Relaxed surfaces of NiPd2Si6 (P-3m1)

Miller indices refer to the conventional cell with roughly a = 4.0 Å, c = 9.8 Å. A slab's termination, or an adsorbate's site, needn't be the most stable one. Unless it was free, the lattice is the bulk crystal's, which may come from another functional.

A (0001) slab (1 Ni, 2 Pd and 6 Si atoms), relaxed in r2SCAN with the first 5 atoms held:
9
Lattice="3.9617 0 0 -1.9808 3.4309 0 0 0 23.2956" pbc="T T F"
Si 1.981 1.144 5.909
Si 0 2.287 6.642
Pd 1.981 1.144 8.455
Si 0 0 9.331
Si 1.981 1.144 10.908
Ni 0 0 11.683
Si 0 2.287 12.389
Si 0 0 14.022
Pd 0 2.287 14.74

A (0001) slab with CO added as an adsorbate (1 C, 3 Ni, 1 O, 6 Pd and 18 Si atoms), relaxed in r2SCAN with the first 15 atoms held:
29
Lattice="0 6.8618 0 -5.9425 3.4309 0 0 0 23.2956" pbc="T T F"
Si -1.981 1.144 5.909
Si -3.962 4.575 5.909
Si 0 4.575 5.909
Si -3.962 2.287 6.642
Si 0 2.287 6.642
Si -1.981 5.718 6.642
Pd -1.981 1.144 8.455
Pd -3.962 4.575 8.455
Pd 0 4.575 8.455
Si 0 0 9.331
Si -1.981 3.431 9.331
Si -3.962 6.862 9.331
Si -1.981 1.144 10.908
Si -3.962 4.575 10.908
Si 0 4.575 10.908
Ni -1.981 3.441 11.691
Ni -3.954 6.857 11.69
Ni -0.008 6.857 11.69
Si -3.962 2.288 12.394
Si 0 2.287 12.394
Si -1.981 5.719 12.53
Si -1.982 3.443 14.023
Si -3.953 6.853 14.022
Si -0.009 6.854 14.022
Pd -0.002 2.285 14.739
Pd -3.961 9.146 14.739
Pd -1.981 5.718 14.934
C -1.99 5.684 16.96
O -2.003 5.643 18.096

A (0001) slab (3 Ni, 6 Pd and 18 Si atoms), relaxed in r2SCAN with the first 15 atoms held:
27
Lattice="0 6.8618 0 -5.9425 3.4309 0 0 0 23.2956" pbc="T T F"
Si -1.981 1.144 5.909
Si -3.962 4.575 5.909
Si 0 4.575 5.909
Si -3.962 2.287 6.642
Si 0 2.287 6.642
Si -1.981 5.718 6.642
Pd -1.981 1.144 8.455
Pd -3.962 4.575 8.455
Pd 0 4.575 8.455
Si 0 0 9.331
Si -1.981 3.431 9.331
Si -3.962 6.862 9.331
Si -1.981 1.144 10.908
Si -3.962 4.575 10.908
Si 0 4.575 10.908
Ni 0 0 11.692
Ni -1.981 3.431 11.692
Ni -3.962 6.862 11.692
Si -3.962 2.288 12.402
Si 0 2.287 12.402
Si -1.981 5.719 12.397
Si -5.941 3.431 14.028
Si -1.982 3.431 14.028
Si -3.964 6.861 14.028
Pd -1.981 5.719 14.747
Pd -0.002 2.287 14.751
Pd -3.962 9.148 14.751

A (0001) slab (3 Ni, 6 Pd and 18 Si atoms), relaxed in HSE06+D4 with the first 15 atoms held:
27
Lattice="0 6.8618 0 -5.9425 3.4309 0 0 0 23.2956" pbc="T T F"
Si -1.981 1.144 5.909
Si -3.962 4.575 5.909
Si 0 4.575 5.909
Si -3.962 2.287 6.642
Si 0 2.287 6.642
Si -1.981 5.718 6.642
Pd -1.981 1.144 8.455
Pd -3.962 4.575 8.455
Pd 0 4.575 8.455
Si 0 0 9.331
Si -1.981 3.431 9.331
Si -3.962 6.862 9.331
Si -1.981 1.144 10.908
Si -3.962 4.575 10.908
Si 0 4.575 10.908
Ni 0 0 11.677
Ni -1.981 3.431 11.677
Ni -3.962 6.862 11.677
Si -3.962 2.287 12.361
Si 0 2.287 12.361
Si -1.981 5.718 12.361
Si 0 0 13.972
Si -1.981 3.431 13.972
Si -3.962 6.862 13.972
Pd -3.962 2.287 14.716
Pd 0 2.287 14.716
Pd -1.981 5.718 14.716

A (0001) slab with CO added as an adsorbate (1 C, 3 Ni, 1 O, 6 Pd and 18 Si atoms), relaxed in HSE06+D4 with the first 15 atoms held:
29
Lattice="0 6.8618 0 -5.9425 3.4309 0 0 0 23.2956" pbc="T T F"
Si -1.981 1.144 5.909
Si -3.962 4.575 5.909
Si 0 4.575 5.909
Si -3.962 2.287 6.642
Si 0 2.287 6.642
Si -1.981 5.718 6.642
Pd -1.981 1.144 8.455
Pd -3.962 4.575 8.455
Pd 0 4.575 8.455
Si 0 0 9.331
Si -1.981 3.431 9.331
Si -3.962 6.862 9.331
Si -1.981 1.144 10.908
Si -3.962 4.575 10.908
Si 0 4.575 10.908
Ni -1.981 3.444 11.673
Ni -3.95 6.855 11.672
Ni -0.012 6.855 11.672
Si -3.962 2.287 12.361
Si 0 2.287 12.361
Si -1.981 5.719 12.463
Si -5.935 3.428 13.961
Si -1.983 3.429 13.963
Si -3.969 6.857 13.962
Pd -0.005 2.282 14.718
Pd -3.96 9.142 14.718
Pd -1.98 5.72 14.846
C -1.988 5.693 16.885
O -1.997 5.663 18.013
